Relaxed crystal structures

Ag2Mn2Fe(PO4)3 (C2), relaxed in r2SCAN+U:
{"group": "C2", "cell": {"a": 12.153, "b": 12.735, "c": 6.523, "beta": 114.39}, "sites": [["Ag", "2a", 0, 0, 0], ["Ag", "2b", 0, 0.0186, 0.5], ["Ag", "4c", -0.0011, 0.5054, 0.7532], ["Mn", "2a", 0, 0.2717, 0], ["Mn", "2b", 0, 0.7355, 0.5], ["Mn", "4c", 0.2196, 0.1583, 0.888], ["Fe", "4c", 0.2226, 0.846, 0.3822], ["P", "2a", 0, 0.7224, 0], ["P", "2b", 0, 0.2927, 0.5], ["P", "4c", 0.2348, 0.8924, 0.8736], ["P", "4c", 0.237, 0.1132, 0.3803], ["O", "4c", 0.0395, 0.225, 0.713], ["O", "4c", 0.0494, 0.7937, 0.215], ["O", "4c", 0.0957, 0.6512, 0.9798], ["O", "4c", 0.1027, 0.3667, 0.5055], ["O", "4c", 0.1303, 0.6082, 0.5811], ["O", "4c", 0.1313, 0.4021, 0.078], ["O", "4c", 0.1555, 0.1597, 0.1476], ["O", "4c", 0.1699, 0.832, 0.6461], ["O", "4c", 0.1687, -0.0016, 0.8463], ["O", "4c", 0.187, 0.0005, 0.3851], ["O", "4c", 0.222, 0.8316, 0.0674], ["O", "4c", 0.2256, 0.1835, 0.5641]]}

LiMn2P5O16 (Pc), relaxed in r2SCAN+U:
{"group": "Pc", "cell": {"a": 5.012, "b": 6.714, "c": 18.122, "beta": 90.11}, "sites": [["Li", "2a", 0.0087, 0.1297, 0.0002], ["Mn", "2a", 0.0085, 0.3219, 0.4428], ["Mn", "2a", 0.516, 0.3239, 0.1261], ["P", "2a", 0.0421, 0.3773, 0.6134], ["P", "2a", 0.2623, 0.2439, 0.2843], ["P", "2a", 0.4855, 0.3811, 0.9524], ["P", "2a", 0.522, 0.0208, 0.4036], ["P", "2a", 0.986, 0.0363, 0.1619], ["O", "2a", 0.0379, 0.1934, 0.6707], ["O", "2a", 0.0619, 0.0976, 0.2443], ["O", "2a", 0.1062, 0.3539, 0.3417], ["O", "2a", 0.1634, 0.1279, 0.105], ["O", "2a", 0.1858, 0.4158, 0.964], ["O", "2a", 0.3083, 0.0902, 0.4547], ["O", "2a", 0.3342, 0.4366, 0.6034], ["O", "2a", 0.4063, 0.3676, 0.2293], ["O", "2a", 0.4729, 0.099, 0.3216], ["O", "2a", 0.4967, 0.2108, 0.8891], ["O", "2a", 0.6154, 0.2832, 0.0201], ["O", "2a", 0.6337, 0.4453, 0.4215], ["O", "2a", 0.6911, 0.0741, 0.1517], ["O", "2a", 0.8093, 0.0573, 0.4237], ["O", "2a", 0.872, 0.4667, 0.1479], ["O", "2a", 0.9308, 0.2839, 0.5425]]}

Mn2Sn3O8 (C2/m), relaxed in r2SCAN+U:
{"group": "C2/m", "cell": {"a": 10.344, "b": 6.214, "c": 5.384, "beta": 102.25}, "sites": [["Mn", "4i", 0.2951, 0, 0.9089], ["Sn", "2a", 0, 0, 0], ["Sn", "4h", 0, 0.257, 0.5], ["O", "4i", 0.1016, 0, 0.3716], ["O", "4i", 0.3953, 0, 0.6162], ["O", "8j", 0.1187, 0.2252, 0.8676]]}

Mn2Sn3O8 (P63mc), relaxed in r2SCAN+U:
{"group": "P6_3mc", "cell": {"a": 6.313, "c": 9.65}, "sites": [["Mn", "2b", "1/3", "2/3", 0.945], ["Mn", "2b", "1/3", "2/3", 0.5742], ["Sn", "6c", 0.1641, 0.8359, 0.2835], ["O", "2a", 0, 0, 0.3941], ["O", "2b", "1/3", "2/3", 0.1684], ["O", "6c", 0.4806, 0.5194, 0.4037], ["O", "6c", 0.1645, 0.8355, 0.6826]]}

Ba8Mn8O23 (Amm2), relaxed in r2SCAN+U:
{"group": "Amm2", "cell": {"a": 18.991, "b": 5.679, "c": 9.926}, "sites": [["Ba", "2a", 0, 0, 0], ["Ba", "2b", 0.5, 0, 0.3265], ["Ba", "4c", 0.1242, 0, 0.6662], ["Ba", "4c", 0.246, 0, -0.0015], ["Ba", "4c", 0.3638, 0, 0.6575], ["Mn", "4c", 0.064, 0, 0.3332], ["Mn", "4c", 0.1925, 0, 0.3342], ["Mn", "4c", 0.3237, 0, 0.3291], ["Mn", "4c", 0.4289, 0, -0.0034], ["O", "2a", 0, 0, 0.4815], ["O", "4c", 0.1273, 0, 0.1858], ["O", "4c", 0.255, 0, 0.481], ["O", "4c", 0.3739, 0, 0.1691], ["O", "4d", 0, 0.2239, 0.2591], ["O", "4e", 0.5, 0.2177, 0.0496], ["O", "8f", 0.1272, 0.2238, 0.4075], ["O", "8f", 0.255, 0.2211, 0.2597], ["O", "8f", 0.3782, 0.249, 0.9049]]}

Ba8Mn8O23 (Cm), relaxed in r2SCAN+U:
{"group": "Cm", "cell": {"a": 9.882, "b": 5.688, "c": 18.907, "beta": 89.2}, "sites": [["Ba", "2a", 0, 0, 0], ["Ba", "2a", 0.3249, 0, 0.1395], ["Ba", "2a", 0.0018, 0, 0.2765], ["Ba", "2a", 0.3357, 0, 0.3853], ["Ba", "2a", 0.0014, 0, 0.5123], ["Ba", "2a", 0.6636, 0, 0.638], ["Ba", "2a", -0.0059, 0, 0.7601], ["Ba", "2a", 0.66, 0, 0.8787], ["Mn", "2a", 0.6589, 0, 0.0601], ["Mn", "2a", 0.6551, 0, 0.196], ["Mn", "2a", 0.6656, 0, 0.3252], ["Mn", "2a", 0.6709, 0, 0.4575], ["Mn", "2a", 0.3329, 0, 0.564], ["Mn", "2a", 0.3287, 0, 0.6951], ["Mn", "2a", 0.3248, 0, 0.8248], ["Mn", "2a", 0.3296, 0, 0.9566], ["O", "2a", 0.49, 0, 1.005], ["O", "4b", 0.7552, 0.2494, 1.0129], ["O", "4b", 0.5955, 0.2227, 0.1298], ["O", "2a", 0.5078, 0, 0.2709], ["O", "4b", 0.7392, 0.2224, 0.2586], ["O", "2a", 0.8163, 0, 0.3889], ["O", "4b", 0.5976, 0.2212, 0.3918], ["O", "2a", 0.5026, 0, 0.5116], ["O", "4b", 0.7525, 0.2492, 0.5106], ["O", "2a", 0.1842, 0, 0.6305], ["O", "4b", 0.4036, 0.2199, 0.6309], ["O", "2a", 0.4751, 0, 0.7594], ["O", "4b", 0.2524, 0.2233, 0.7596], ["O", "2a", 0.1769, 0, 0.8887], ["O", "4b", 0.3988, 0.2211, 0.8873]]}

Pb3Mn3(TeO6)(PO4)2 (P321), relaxed in r2SCAN+U:
{"group": "P321", "cell": {"a": 8.538, "c": 5.342}, "sites": [["Pb", "3e", 0.3981, 0, 0], ["Mn", "3f", 0.7471, 0, 0.5], ["P", "2d", "1/3", "2/3", 0.439], ["Te", "1a", 0, 0, 0], ["O", "2d", "1/3", "2/3", 0.7243], ["O", "6g", 0.0874, 0.2125, 0.7933], ["O", "6g", 0.2121, 0.7379, 0.329]]}

Pb3Mn3(TeO6)(PO4)2 (P321), relaxed in r2SCAN:
{"group": "P321", "cell": {"a": 8.517, "c": 5.33}, "sites": [["Pb", "3e", 0.3992, 0, 0], ["Mn", "3f", 0.7473, 0, 0.5], ["P", "2d", "1/3", "2/3", 0.4419], ["Te", "1a", 0, 0, 0], ["O", "2d", "1/3", "2/3", 0.7277], ["O", "6g", 0.089, 0.2135, 0.793], ["O", "6g", 0.2125, 0.739, 0.3317]]}
